Relaxed surfaces of AlTi5Zn2 (P4/mmm)

Miller indices refer to the conventional cell with roughly a = 2.9 Å, c = 15.7 Å. A slab's termination, or an adsorbate's site, needn't be the most stable one. Unless it was free, the lattice is the bulk crystal's, which may come from another functional.

A (001) slab (AlTi5Zn2, net moment 1.7 μB), relaxed in r2SCAN with the first 3 atoms held:
8
Lattice="2.7871 0 0 0 2.7871 0 0 0 29.3228" pbc="T T F"
Al 0 0 11.7
Ti 1.394 1.394 13.836
Ti 0 0 16.05
Ti 0 0 7.44
Ti 1.394 1.394 9.523
Zn 1.394 1.394 18.035
Ti 0 0 20.005
Zn 1.394 1.394 21.864
